Relaxed surfaces of InNi6Te2 (I-4m2)

Miller indices refer to the conventional cell with roughly a = 3.7 Å, c = 20.4 Å. A slab's termination, or an adsorbate's site, needn't be the most stable one. Unless it was free, the lattice is the bulk crystal's, which may come from another functional.

A (001) slab (2 In, 12 Ni and 4 Te atoms), relaxed in r2SCAN+rVV10 with the first 9 atoms held:
18
Lattice="3.7855 0 0 0 3.7855 0 0 0 32.505" pbc="T T F"
Ni 0 0 12.096
In 1.893 1.893 12.096
Ni 1.893 0 13.859
Ni 0 1.893 13.879
Te 0 0 15.483
Ni 1.893 0 17.022
Te 1.893 1.893 18.56
Ni 1.893 0 20.184
Ni 0 1.893 20.164
Te 0 0 8.485
Ni 1.893 1.893 8.774
Ni 1.893 0 10.325
Ni 0 1.893 10.324
In 0 0 21.945
Ni 1.893 1.893 21.956
Ni 1.893 0 23.728
Ni 0 1.893 23.727
Te 1.893 1.893 25.325

A (215) slab (7 In, 42 Ni and 14 Te atoms), relaxed in r2SCAN+rVV10 with the first 22 atoms held:
63
Lattice="8.4645 0 0 -4.2323 10.7222 0 0 0 25.0916" pbc="T T F"
Ni 5.079 0.719 10.759
In 3.386 2.673 10.84
Ni 1.693 4.646 10.914
Te -3.386 9.948 11.4
Ni 7.618 1.034 11.544
Ni 5.925 3.007 11.618
Ni 4.232 4.961 11.7
Te 2.539 6.788 11.836
Ni 0.846 8.535 12.007
Ni 1.693 1.387 12.314
In 0 3.341 12.396
Ni -1.693 5.314 12.469
Te 1.693 10.617 12.955
Ni 4.232 1.702 13.1
Ni 2.539 3.675 13.174
Ni 0.846 5.629 13.255
Te -0.846 7.456 13.392
Ni -2.539 9.203 13.562
Ni 6.772 2.055 13.869
In 5.079 4.009 13.951
Ni 3.386 5.982 14.025
Te 2.539 0.563 14.511
Te 4.478 3.518 7.041
In 1.813 1.228 7.806
Ni 0.241 3.222 8.128
Te 3.386 8.636 8.092
Ni 4.232 1.607 8.611
Ni 2.612 3.647 8.613
Te 0.902 5.53 8.558
Ni 1.69 10.337 8.675
Ni -0.018 0.072 9.175
In 6.738 2.02 9.17
Ni 3.284 5.915 9.329
Ni 5.072 4.023 9.38
Te -0.118 9.135 9.737
Ni 2.593 0.323 10.091
Ni 0.871 2.273 10.147
Ni -0.806 4.274 10.125
Te 5.946 6.137 10.227
Ni 4.237 7.892 10.293
Ni 2.59 9.563 10.702
Ni -0.018 6.572 10.78
Ni 0.782 2.328 14.669
Ni -0.888 4.354 14.696
Ni 5.866 6.269 14.812
Te 4.047 8.31 14.828
Ni 3.287 2.767 15.417
In 1.658 4.708 15.389
Ni 2.178 9.839 15.355
Ni 4.957 1.03 15.479
Ni -0.078 6.602 15.514
Ni -1.713 8.426 15.727
Te 7.565 1.276 16.203
Ni 5.961 3.19 16.223
Ni 2.395 7.056 16.198
Ni 4.171 4.951 16.299
Ni 4.825 7.144 16.775
Ni -0.052 3.57 16.889
Te 0.566 8.655 16.893
In -1.776 5.466 17.247
Ni 2.244 3.953 17.625
Ni 0.77 5.821 17.564
Te 4.153 2.466 17.729

A (105) slab (8 In, 48 Ni and 16 Te atoms), relaxed in r2SCAN+rVV10 with the first 24 atoms held:
72
Lattice="7.5709 0 0 -1.8927 13.6606 0 0 0 25.2597" pbc="T T F"
Ni 1.893 5.768 11.136
Ni 5.678 5.768 11.136
In 1.893 3.171 11.265
In 5.678 3.171 11.265
Ni 1.893 0.588 11.408
Ni 5.678 0.588 11.408
Ni 0 9.346 11.947
Ni 3.785 9.346 11.947
Te 0 6.925 12.247
Te 3.785 6.925 12.247
Ni 0 4.442 12.486
Ni 3.785 4.442 12.486
Ni 0 1.86 12.63
Ni 3.785 1.86 12.63
Ni 1.893 12.923 12.759
Ni 5.678 12.923 12.759
Te 1.893 10.455 13.013
Te 5.678 10.455 13.013
Ni 1.893 3.146 13.866
Ni 5.678 3.146 13.866
In 1.893 0.548 13.995
In 5.678 0.548 13.995
Ni 0 11.626 14.138
Ni 3.785 11.626 14.138
Te -0.001 2.493 7.546
Te 3.786 2.327 7.565
Ni 3.785 4.753 7.683
Ni -0.001 4.957 7.748
Ni -0.002 7.939 7.977
In 1.988 6.353 8.302
In 5.582 6.353 8.306
Ni 1.904 3.529 8.713
Ni 5.666 3.53 8.714
Te 0.002 9.961 9.434
Te 3.784 9.765 9.48
Ni 0.001 6.776 9.875
Ni 3.784 7.083 9.856
Ni 0 1.935 9.993
Ni 3.786 1.967 10.016
Ni 0.001 4.462 10.034
Ni 3.785 4.606 10.005
Ni 1.789 8.424 10.232
Ni 5.781 8.431 10.242
Te 1.902 13.138 10.181
Te 5.668 13.12 10.173
Ni 3.789 11.721 11.308
Ni -0.004 11.756 11.367
Ni 3.776 9.11 14.519
Ni 0.016 9.126 14.554
Ni 0.106 6.747 14.757
Ni 3.694 6.735 14.752
Te 0 4.309 15.104
Te 3.786 4.305 15.123
Ni 0.001 1.733 15.206
Ni 3.785 1.759 15.201
Ni 1.894 12.91 15.301
Ni 5.677 12.874 15.303
Ni 1.901 10.506 15.42
Ni 5.671 10.398 15.458
Te 5.682 7.88 15.827
Te 1.902 8.022 16.023
Ni 1.886 2.897 16.309
Ni 5.686 2.905 16.309
Ni 1.914 0.44 16.575
Ni 5.658 0.445 16.576
In -0.097 11.431 16.859
In 3.882 11.437 16.869
Ni 5.681 13.054 17.636
Ni 1.893 10.12 17.666
Ni 1.89 12.764 17.669
Te 3.785 1.627 17.78
Te -0.001 1.836 17.78

A (103) slab (8 In, 48 Ni and 16 Te atoms), relaxed in r2SCAN+rVV10 with the first 24 atoms held:
72
Lattice="7.5709 0 0 -1.8927 11.3708 0 0 0 27.4587" pbc="T T F"
Te 0 1.82 12.038
Te 3.785 1.82 12.038
In 1.893 5.7 12.09
In 5.678 5.7 12.09
Te 0 9.58 12.141
Te 3.785 9.58 12.141
Ni 1.893 3.227 12.849
Ni 5.678 3.227 12.849
Ni 0 7.227 12.97
Ni 3.785 7.227 12.97
Ni 0 4.755 13.729
Ni 3.785 4.755 13.729
Ni 0 2.264 14.478
Ni 3.785 2.264 14.478
Ni 0 9.967 14.549
Ni 3.785 9.967 14.549
Ni 1.893 6.3 14.62
Ni 5.678 6.3 14.62
Te 1.893 11.3 15.317
Te 5.678 11.3 15.317
In 1.893 3.809 15.369
In 5.678 3.809 15.369
Te 0 7.69 15.421
Te 3.785 7.69 15.421
Ni -0.003 9.518 7.744
Ni 3.785 6.208 8.27
Ni 0 6.38 8.254
Te 1.882 0.596 8.376
Te 5.684 0.444 8.502
In 1.959 7.946 8.527
In 5.611 7.945 8.531
Te 3.796 3.784 8.643
Te -0.005 3.911 8.606
Ni 1.81 10.575 9.373
Ni 5.758 10.569 9.392
Ni 1.892 5.294 9.551
Ni 5.679 5.293 9.553
Ni 3.782 9.225 9.765
Ni 0.002 8.99 9.89
Ni 5.697 2.68 10.011
Ni 1.884 2.738 10.073
Ni 0 6.674 10.548
Ni 3.785 6.763 10.497
Ni 1.896 0.367 10.87
Ni 5.676 0.368 10.944
Ni -0.007 4.152 11.156
Ni 3.792 4.166 11.159
Ni 1.909 8.194 11.3
Ni 5.662 8.195 11.299
Ni 1.886 1.377 16.148
Ni 5.686 1.373 16.147
Ni 0.001 5.354 16.333
Ni 3.784 5.369 16.345
Ni -0.001 2.836 16.958
Ni 3.787 2.869 16.957
Ni 0.001 10.311 17.055
Ni 3.779 10.277 17.059
Ni 3.792 0.508 17.629
Ni -0.01 0.429 17.697
Ni 1.902 4.321 17.927
Ni 5.67 4.331 17.927
Ni 0.078 8.045 17.871
Ni 3.707 7.976 17.885
Te 5.667 9.437 18.647
In 1.818 1.723 18.811
In 5.75 1.74 18.815
Te -0.002 5.762 18.82
Te 1.904 9.582 18.779
Te 3.786 5.661 18.861
Ni 0.006 3.385 19.229
Ni 3.778 3.202 19.312
Ni 3.787 0.597 19.9

A (103) slab (4 In, 24 Ni and 8 Te atoms), relaxed in r2SCAN+rVV10 with the first 14 atoms held:
36
Lattice="3.7855 0 0 -1.8927 11.3708 0 0 0 26.7096" pbc="T T F"
In 1.893 3.809 11.34
Te 1.893 11.3 11.289
Te 0 7.69 11.392
Ni 1.893 1.337 12.1
Ni 0 5.337 12.221
Ni 0 2.864 12.98
Ni 0 0.374 13.729
Ni 0 8.077 13.8
Ni 1.893 4.41 13.871
In 1.893 1.919 14.62
Te 1.893 9.41 14.568
Te 0 5.799 14.672
Ni 0 10.817 15.379
Ni 0 3.447 15.501
Ni 0 4.221 7.542
Te 0 1.789 7.857
In 1.893 5.856 7.935
Te 0 9.683 7.928
Ni 1.893 3.25 8.825
Ni 0 7.179 8.974
Ni 1.893 8.694 9.232
Ni 1.893 0.723 9.256
Ni 0 4.801 9.776
Ni 0 2.245 10.389
Ni 0 9.931 10.39
Ni 1.893 6.32 10.582
Ni 0 0.983 16.206
Ni 1.893 10.015 16.832
Ni 1.893 2.453 17.152
Ni 0 6.215 17.159
Ni 0 8.733 17.509
Te 0 3.861 17.991
In 0 11.288 18.166
Te 1.893 7.373 18.416
Ni 0 1.484 18.538
Ni 1.893 9.807 19.079

A (316) slab (10 In, 60 Ni and 20 Te atoms), relaxed in r2SCAN+rVV10 with the first 27 atoms held:
90
Lattice="11.5272 0 0 4.9724 10.889 0 0 0 25.6838" pbc="T T F"
Ni 7.206 3.947 11.669
In 9.663 4.799 11.717
Ni 5.142 7.522 11.717
Te 7.389 8.47 11.682
Ni 9.71 9.384 11.676
Ni 12.149 10.244 11.717
Ni 9.633 0.207 11.766
Te 11.936 1.129 11.753
Ni 12.102 5.66 11.759
Ni 5.341 0.851 12.793
In 7.798 1.703 12.842
Ni 3.277 4.425 12.842
Te 5.524 5.373 12.806
Ni 7.845 6.287 12.8
Ni 10.284 7.148 12.842
Ni 10.237 2.563 12.883
Ni 12.741 8 12.89
Te 15.044 8.922 12.877
Te 3.66 2.277 13.931
Ni 5.98 3.191 13.925
Ni 8.449 8.644 13.918
Ni 1.413 1.329 13.967
Ni 8.419 4.051 13.967
Ni 10.876 4.903 14.015
Te 13.179 5.825 14.002
In 10.906 9.496 13.967
Ni 13.345 10.356 14.008
Te 10.896 9.774 7.09
In 12.214 6.464 7.174
Ni 9.945 5.438 7.57
Ni 14.454 7.518 7.589
Te 7.985 6.861 8.143
Te 6.049 10.356 8.085
In 10.348 3.028 8.269
Ni 10.276 7.813 8.39
Ni 12.474 4.314 8.517
Ni 12.697 8.711 8.474
Ni 7.939 2.413 8.648
Ni 15.432 9.396 8.767
Ni 8.373 9.235 9.146
Te 6.07 3.773 9.335
In 8.454 0.062 9.408
Ni 8.481 4.694 9.443
Te 4.353 7.085 9.449
Ni 10.958 0.85 9.509
Ni 10.868 10.168 9.497
Ni 10.906 5.626 9.628
Ni 13.453 6.408 9.602
Ni 6.615 6.123 10.317
Ni 6.806 10.583 10.401
Te 4.158 0.666 10.521
Te 2.35 4.132 10.535
Ni 9.028 7.055 10.521
Ni 6.586 1.567 10.571
Ni 9.127 2.411 10.645
In 11.542 7.913 10.641
Ni 14.049 8.656 10.644
Ni 11.524 3.296 10.658
Ni 4.706 3.065 11.412
Te 6.463 9.948 14.905
Ni 4.073 0.045 14.985
Ni 6.531 0.914 15.048
Ni 6.496 5.641 15.025
In 9.013 6.364 15.062
Ni 11.479 7.247 15.119
Ni 9.052 1.748 15.153
Te 11.334 2.731 15.27
Ni 4.375 8.523 15.35
Ni 7.18 7.851 15.999
Ni 4.707 2.319 16.1
In 7.19 3.344 16.061
Ni 2.373 1.568 16.168
Ni 12.303 4.944 16.24
Ni 3.005 6.175 16.228
Ni 9.701 8.676 16.161
Ni 12.086 9.546 16.245
Te 14.401 10.44 16.326
Ni 9.682 4.193 16.386
Ni 5.069 4.627 16.785
Ni 7.9 10.063 16.839
Ni 7.635 1.03 17.2
Ni 7.655 5.663 17.214
Ni 10.382 6.416 17.185
Te 5.23 7.009 17.222
In 5.246 0.082 17.444
Te 2.838 3.749 17.372
Te 12.614 7.385 17.385
Ni 5.921 2.525 18.098
Ni 8.237 3.11 18.22
Te 9.382 5.097 18.945
